Relaxed structures from a DFT study of the C vacancy at the perfect 60° dislocation in C (Fd-3m)

They can include metastable forms and reference structures, such as a clean host or a free molecule. Learned potentials proposed many of the starting structures, and made any amorphous part.

The defect in the perfect supercell (C575, charge +1, net moment 1 μB), relaxed in r2SCAN:
575
Lattice="13.0796 -12.3316 0 13.0796 12.3316 0 0 0 10.0687" pbc="T T T"
C 13.08 -10.79 0
C 14.534 -10.276 0
C 10.173 -8.735 0.001
C 14.534 -8.735 0
C 11.627 -8.221 0
C 15.988 -8.221 0
C 7.267 -6.68 0
C 11.627 -6.68 0
C 15.988 -6.679 0
C 8.72 -6.166 0
C 13.081 -6.166 0
C 17.444 -6.164 0
C 8.72 -4.625 0
C 13.08 -4.625 0
C 17.443 -4.623 0.001
C 5.814 -4.111 0
C 10.174 -4.111 0
C 14.533 -4.11 0
C 18.897 -4.105 0.004
C 5.813 -2.57 0
C 10.173 -2.57 0
C 14.533 -2.569 0
C 18.893 -2.568 0.003
C 23.232 -2.585 0.004
C 2.909 -2.055 0
C 7.267 -2.056 0
C 11.627 -2.057 0
C 15.986 -2.054 0.001
C 20.341 -2.056 0.007
C 2.907 -0.514 0
C 7.267 -0.515 -0.001
C 11.627 -0.515 -0.001
C 15.986 -0.513 0.001
C 20.346 -0.514 0.002
C 24.703 -0.513 0.001
C 0.002 0 0.001
C 4.361 -0.001 0
C 8.72 -0.003 -0.001
C 13.08 -0.001 0
C 17.439 0.001 0.001
C 21.799 -0.001 0.002
C 4.36 1.541 -0.001
C 13.08 1.54 -0.001
C 17.439 1.543 0.001
C 21.799 1.541 0.001
C 14.533 2.055 0
C 18.892 2.056 0.001
C 23.253 2.055 0.001
C 14.533 3.596 0
C 18.893 3.598 0.001
C 15.986 4.111 0
C 20.346 4.111 0.001
C 15.986 5.652 0
C 13.081 6.164 -0.001
C 17.44 6.166 0
C 13.08 7.706 0
C 17.44 7.707 0
C 14.537 8.222 0
C 14.533 9.762 0
C 11.64 10.28 0.001
C 9.445 5.663 1.245
C 12.353 -10.276 1.259
C 12.354 -8.735 1.259
C 16.715 -8.734 1.258
C 9.447 -8.221 1.259
C 13.807 -8.221 1.259
C 9.447 -6.68 1.259
C 13.807 -6.68 1.258
C 18.172 -6.676 1.256
C 6.54 -6.166 1.259
C 10.9 -6.166 1.259
C 15.261 -6.165 1.258
C 6.54 -4.625 1.259
C 10.9 -4.625 1.259
C 15.26 -4.624 1.258
C 19.631 -4.618 1.254
C 7.994 -4.111 1.259
C 12.354 -4.111 1.259
C 16.713 -4.109 1.259
C 3.634 -2.569 1.259
C 7.993 -2.57 1.258
C 12.353 -2.57 1.258
C 16.712 -2.568 1.26
C 21.068 -2.564 1.268
C 5.087 -2.056 1.258
C 9.447 -2.057 1.258
C 13.806 -2.055 1.259
C 18.164 -2.052 1.261
C 22.523 -2.056 1.266
C 0.727 -0.513 1.259
C 5.087 -0.514 1.258
C 9.447 -0.515 1.258
C 13.806 -0.514 1.259
C 18.165 -0.512 1.26
C 22.525 -0.514 1.26
C 2.182 0.001 1.259
C 6.54 -0.002 1.258
C 10.9 -0.002 1.258
C 15.259 0 1.259
C 19.618 0.002 1.261
C 23.979 0 1.26
C 2.181 1.542 1.259
C 6.54 1.54 1.258
C 10.901 1.539 1.258
C 15.259 1.542 1.259
C 19.619 1.543 1.26
C 23.979 1.542 1.259
C 3.635 2.056 1.258
C 7.994 2.051 1.257
C 12.354 2.054 1.258
C 16.712 2.056 1.259
C 21.073 2.056 1.26
C 7.994 3.594 1.256
C 12.354 3.596 1.258
C 16.713 3.597 1.259
C 21.073 3.597 1.259
C 5.09 4.112 1.257
C 9.449 4.097 1.256
C 13.807 4.11 1.258
C 18.166 4.111 1.259
C 13.807 5.652 1.258
C 18.166 5.652 1.259
C 6.552 6.172 1.256
C 10.898 6.163 1.252
C 15.26 6.165 1.258
C 10.874 7.702 1.252
C 15.26 7.707 1.259
C 12.365 8.227 1.256
C 16.714 8.221 1.259
C 12.353 9.763 1.26
C 13.81 10.278 1.26
C 21.01 -4.04 1.368
C 13.08 -10.79 2.518
C 14.534 -10.276 2.517
C 10.174 -8.734 2.518
C 14.534 -8.735 2.517
C 11.627 -8.221 2.518
C 15.988 -8.221 2.517
C 7.267 -6.68 2.518
C 11.627 -6.68 2.517
C 15.988 -6.679 2.516
C 8.72 -6.166 2.517
C 13.081 -6.166 2.517
C 17.442 -6.165 2.516
C 8.72 -4.625 2.517
C 13.08 -4.625 2.517
C 17.437 -4.623 2.519
C 5.814 -4.111 2.517
C 10.174 -4.111 2.517
C 14.533 -4.11 2.517
C 18.884 -4.104 2.526
C 5.813 -2.57 2.517
C 10.173 -2.57 2.517
C 14.533 -2.569 2.518
C 18.889 -2.564 2.522
C 23.251 -2.568 2.519
C 2.908 -2.055 2.517
C 7.267 -2.056 2.517
C 11.627 -2.056 2.517
C 15.985 -2.054 2.518
C 20.337 -2.036 2.532
C 2.907 -0.514 2.517
C 7.267 -0.515 2.517
C 11.627 -0.515 2.517
C 15.986 -0.513 2.518
C 20.343 -0.505 2.523
C 24.706 -0.513 2.518
C 0.001 0.001 2.518
C 4.361 0 2.517
C 8.72 -0.002 2.517
C 13.08 -0.001 2.517
C 17.438 0.002 2.518
C 21.799 0.002 2.52
C 4.361 1.542 2.517
C 8.72 1.54 2.516
C 13.08 1.541 2.517
C 17.439 1.543 2.518
C 21.8 1.543 2.518
C 5.814 2.055 2.516
C 10.174 2.052 2.516
C 14.533 2.055 2.517
C 18.892 2.057 2.518
C 23.253 2.056 2.518
C 5.815 3.597 2.516
C 10.175 3.595 2.516
C 14.533 3.597 2.517
C 18.893 3.598 2.518
C 7.268 4.111 2.515
C 11.626 4.11 2.515
C 15.986 4.111 2.517
C 20.346 4.111 2.518
C 7.269 5.655 2.513
C 11.624 5.653 2.514
C 15.986 5.652 2.517
C 8.715 6.172 2.506
C 13.079 6.165 2.516
C 17.44 6.166 2.517
C 8.719 7.713 2.505
C 13.077 7.705 2.519
C 17.44 7.707 2.517
C 10.168 8.226 2.516
C 14.534 8.222 2.516
C 14.533 9.762 2.518
C 11.626 10.278 2.519
C 12.354 -10.276 3.776
C 12.354 -8.735 3.776
C 16.714 -8.735 3.775
C 9.447 -8.221 3.776
C 13.807 -8.221 3.776
C 9.447 -6.68 3.776
C 13.807 -6.68 3.776
C 18.167 -6.679 3.775
C 6.54 -6.166 3.776
C 10.9 -6.166 3.776
C 15.261 -6.166 3.776
C 6.54 -4.625 3.776
C 10.9 -4.625 3.776
C 15.259 -4.624 3.776
C 19.618 -4.623 3.778
C 7.994 -4.111 3.776
C 12.354 -4.111 3.776
C 16.71 -4.109 3.777
C 21.067 -4.103 3.787
C 3.633 -2.569 3.776
C 7.993 -2.57 3.776
C 12.353 -2.57 3.776
C 16.711 -2.568 3.778
C 21.071 -2.564 3.781
C 5.087 -2.056 3.776
C 9.447 -2.056 3.775
C 13.806 -2.055 3.776
C 18.162 -2.051 3.779
C 22.525 -2.052 3.779
C 0.727 -0.513 3.776
C 5.087 -0.514 3.775
C 9.447 -0.515 3.775
C 13.806 -0.514 3.776
C 18.164 -0.51 3.779
C 22.526 -0.512 3.778
C 2.181 0 3.776
C 6.54 -0.001 3.775
C 10.9 -0.002 3.775
C 15.259 0.001 3.776
C 19.616 0.007 3.78
C 23.98 0.001 3.777
C 2.181 1.542 3.776
C 6.54 1.541 3.775
C 10.9 1.54 3.775
C 15.259 1.542 3.776
C 19.618 1.545 3.779
C 23.98 1.542 3.777
C 3.634 2.055 3.775
C 7.994 2.055 3.774
C 12.353 2.055 3.775
C 16.712 2.056 3.776
C 21.073 2.057 3.777
C 7.994 3.597 3.773
C 12.353 3.597 3.775
C 16.713 3.597 3.776
C 21.073 3.598 3.777
C 5.088 4.111 3.775
C 9.446 4.111 3.772
C 13.806 4.111 3.775
C 18.166 4.111 3.776
C 9.445 5.655 3.769
C 13.805 5.652 3.775
C 18.166 5.652 3.776
C 6.54 6.167 3.774
C 10.898 6.167 3.772
C 15.259 6.166 3.775
C 10.898 7.708 3.774
C 15.259 7.707 3.776
C 12.351 8.222 3.776
C 16.713 8.221 3.776
C 12.353 9.763 3.776
C 13.806 10.277 3.776
C 13.08 -10.79 5.035
C 14.534 -10.276 5.034
C 10.174 -8.734 5.035
C 14.534 -8.735 5.034
C 11.627 -8.221 5.035
C 15.987 -8.221 5.034
C 7.267 -6.679 5.035
C 11.627 -6.68 5.035
C 15.987 -6.68 5.034
C 8.72 -6.166 5.035
C 13.081 -6.166 5.035
C 17.44 -6.166 5.034
C 8.72 -4.625 5.034
C 13.08 -4.625 5.035
C 17.438 -4.624 5.035
C 5.813 -4.111 5.034
C 10.174 -4.111 5.034
C 14.533 -4.11 5.035
C 18.889 -4.108 5.034
C 5.813 -2.57 5.034
C 10.173 -2.57 5.034
C 14.532 -2.569 5.035
C 18.891 -2.567 5.037
C 23.252 -2.568 5.036
C 2.907 -2.055 5.034
C 7.267 -2.056 5.034
C 11.627 -2.057 5.034
C 15.984 -2.054 5.035
C 20.343 -2.05 5.036
C 2.907 -0.514 5.034
C 7.267 -0.515 5.034
C 11.627 -0.515 5.034
C 15.985 -0.513 5.035
C 20.345 -0.51 5.038
C 24.706 -0.513 5.035
C 0.001 0.001 5.035
C 4.36 0 5.034
C 8.72 -0.001 5.033
C 13.079 0 5.034
C 17.438 0.002 5.036
C 21.799 0.002 5.036
C 4.36 1.541 5.034
C 8.72 1.54 5.032
C 13.08 1.541 5.034
C 17.439 1.543 5.036
C 21.8 1.543 5.036
C 5.814 2.055 5.033
C 10.173 2.054 5.032
C 14.533 2.055 5.034
C 18.892 2.057 5.036
C 23.253 2.056 5.035
C 5.814 3.596 5.033
C 10.173 3.597 5.031
C 14.533 3.597 5.034
C 18.893 3.598 5.036
C 7.267 4.11 5.032
C 11.626 4.111 5.033
C 15.986 4.111 5.034
C 20.346 4.111 5.035
C 7.267 5.652 5.032
C 11.625 5.652 5.033
C 15.986 5.652 5.034
C 8.719 6.166 5.032
C 13.078 6.166 5.034
C 17.439 6.166 5.034
C 8.722 7.706 5.038
C 13.078 7.707 5.034
C 17.439 7.707 5.034
C 10.172 8.223 5.035
C 14.532 8.221 5.034
C 14.533 9.762 5.035
C 11.626 10.277 5.035
C 12.354 -10.276 6.293
C 12.354 -8.735 6.293
C 16.713 -8.735 6.292
C 9.447 -8.221 6.294
C 13.807 -8.221 6.293
C 9.447 -6.68 6.293
C 13.807 -6.68 6.293
C 18.167 -6.68 6.292
C 6.54 -6.166 6.293
C 10.9 -6.166 6.293
C 15.261 -6.166 6.293
C 6.54 -4.625 6.293
C 10.9 -4.625 6.293
C 15.26 -4.625 6.294
C 19.619 -4.625 6.294
C 7.993 -4.111 6.293
C 12.353 -4.111 6.293
C 16.713 -4.109 6.293
C 21.064 -4.104 6.284
C 3.634 -2.569 6.293
C 7.993 -2.57 6.293
C 12.353 -2.57 6.293
C 16.712 -2.568 6.294
C 21.072 -2.568 6.296
C 5.087 -2.056 6.293
C 9.447 -2.057 6.292
C 13.806 -2.055 6.293
C 18.163 -2.052 6.292
C 22.526 -2.054 6.294
C 0.727 -0.514 6.293
C 5.087 -0.514 6.292
C 9.447 -0.516 6.292
C 13.806 -0.514 6.293
C 18.165 -0.512 6.295
C 22.526 -0.513 6.295
C 2.181 0 6.293
C 6.54 -0.001 6.292
C 10.9 -0.002 6.291
C 15.259 0.001 6.293
C 19.618 0.002 6.294
C 23.98 0.001 6.294
C 2.18 1.542 6.293
C 6.54 1.54 6.292
C 10.901 1.538 6.29
C 15.259 1.542 6.293
C 19.619 1.543 6.295
C 23.98 1.542 6.294
C 3.634 2.055 6.292
C 7.993 2.053 6.291
C 12.353 2.054 6.292
C 16.712 2.056 6.294
C 21.073 2.056 6.295
C 7.994 3.595 6.29
C 12.354 3.596 6.291
C 16.713 3.597 6.293
C 21.073 3.597 6.294
C 5.087 4.11 6.292
C 9.446 4.108 6.29
C 13.806 4.11 6.292
C 18.166 4.111 6.294
C 9.446 5.651 6.292
C 13.806 5.652 6.292
C 18.166 5.652 6.293
C 6.54 6.164 6.291
C 10.899 6.165 6.293
C 15.259 6.166 6.293
C 10.898 7.706 6.295
C 15.259 7.707 6.292
C 12.352 8.222 6.293
C 16.713 8.221 6.293
C 12.353 9.762 6.294
C 13.807 10.277 6.293
C 18.888 -4.104 7.541
C 20.338 -2.051 7.542
C 8.72 1.538 7.549
C 10.175 2.049 7.548
C 10.176 3.589 7.545
C 7.267 4.107 7.549
C 11.627 4.108 7.55
C 13.079 7.705 7.55
C 13.08 -10.79 7.552
C 14.534 -10.276 7.551
C 10.173 -8.735 7.552
C 14.534 -8.735 7.552
C 11.627 -8.221 7.552
C 15.987 -8.221 7.551
C 7.267 -6.68 7.552
C 11.627 -6.68 7.552
C 15.987 -6.68 7.552
C 8.72 -6.166 7.552
C 13.081 -6.166 7.552
C 17.442 -6.166 7.552
C 8.72 -4.625 7.551
C 13.08 -4.625 7.552
C 17.439 -4.626 7.555
C 5.814 -4.111 7.551
C 10.174 -4.111 7.551
C 14.534 -4.111 7.552
C 5.813 -2.57 7.551
C 10.173 -2.57 7.551
C 14.533 -2.569 7.552
C 18.892 -2.568 7.554
C 23.252 -2.57 7.554
C 2.908 -2.055 7.551
C 7.267 -2.057 7.551
C 11.627 -2.057 7.551
C 15.985 -2.055 7.553
C 2.907 -0.514 7.551
C 7.267 -0.515 7.551
C 11.627 -0.515 7.551
C 15.986 -0.513 7.552
C 20.347 -0.512 7.556
C 24.706 -0.514 7.553
C 0.001 0 7.552
C 4.361 0 7.551
C 8.72 -0.003 7.55
C 13.08 -0.001 7.551
C 17.439 0.001 7.553
C 21.8 0 7.554
C 4.36 1.541 7.551
C 13.08 1.541 7.551
C 17.439 1.543 7.553
C 21.8 1.542 7.553
C 5.814 2.054 7.55
C 14.533 2.055 7.551
C 18.892 2.056 7.553
C 23.253 2.055 7.553
C 5.814 3.595 7.55
C 14.533 3.596 7.551
C 18.893 3.598 7.552
C 15.986 4.111 7.551
C 20.346 4.111 7.552
C 7.268 5.65 7.55
C 11.626 5.651 7.551
C 15.986 5.652 7.551
C 8.717 6.16 7.552
C 13.079 6.164 7.551
C 17.44 6.166 7.552
C 8.724 7.701 7.576
C 17.44 7.707 7.551
C 10.171 8.225 7.555
C 14.535 8.222 7.552
C 14.534 9.762 7.551
C 11.627 10.277 7.552
C 21.015 -4.069 8.706
C 12.353 -10.277 8.81
C 12.353 -8.735 8.81
C 16.714 -8.734 8.81
C 9.447 -8.221 8.811
C 13.807 -8.221 8.81
C 9.447 -6.68 8.81
C 13.807 -6.68 8.81
C 18.17 -6.679 8.81
C 6.54 -6.166 8.81
C 10.9 -6.166 8.81
C 15.261 -6.166 8.81
C 6.54 -4.625 8.81
C 10.9 -4.625 8.81
C 15.26 -4.625 8.811
C 19.638 -4.629 8.83
C 7.994 -4.111 8.81
C 12.354 -4.111 8.81
C 16.714 -4.11 8.812
C 3.634 -2.569 8.81
C 7.993 -2.57 8.81
C 12.353 -2.57 8.81
C 16.713 -2.568 8.811
C 21.08 -2.585 8.83
C 5.087 -2.056 8.81
C 9.447 -2.057 8.81
C 13.806 -2.056 8.81
C 18.165 -2.053 8.812
C 22.527 -2.06 8.81
C 0.727 -0.513 8.81
C 5.087 -0.515 8.81
C 9.447 -0.516 8.809
C 13.806 -0.514 8.81
C 18.166 -0.513 8.812
C 22.525 -0.516 8.813
C 2.181 0 8.81
C 6.54 -0.002 8.809
C 10.9 -0.003 8.809
C 15.259 0 8.81
C 19.619 0.001 8.813
C 23.979 -0.001 8.811
C 2.18 1.542 8.81
C 6.54 1.539 8.809
C 10.901 1.538 8.808
C 15.259 1.542 8.81
C 19.619 1.543 8.812
C 23.979 1.541 8.811
C 7.993 2.049 8.807
C 3.634 2.055 8.81
C 12.354 2.053 8.809
C 16.712 2.056 8.811
C 21.073 2.055 8.812
C 7.994 3.591 8.806
C 12.354 3.595 8.809
C 16.713 3.597 8.81
C 21.073 3.597 8.811
C 5.088 4.11 8.809
C 9.452 4.088 8.8
C 13.807 4.11 8.809
C 18.166 4.111 8.811
C 9.448 5.643 8.807
C 13.807 5.651 8.809
C 18.166 5.652 8.81
C 6.547 6.163 8.808
C 10.9 6.159 8.812
C 15.26 6.165 8.81
C 10.878 7.701 8.818
C 15.26 7.707 8.81
C 12.367 8.226 8.811
C 16.714 8.221 8.81
C 12.353 9.762 8.811
C 13.81 10.278 8.81
C 8.734 6.028 10.045
C 8.72 1.539 10.067
C 10.175 2.049 10.067
C 5.814 2.052 10.068
C 5.813 3.595 10.067
C 10.176 3.591 10.065
C 7.267 4.098 10.065
C 11.628 4.107 10.067
C 7.279 5.663 10.063
C 11.627 5.65 10.067
C 10.292 8.262 10.066
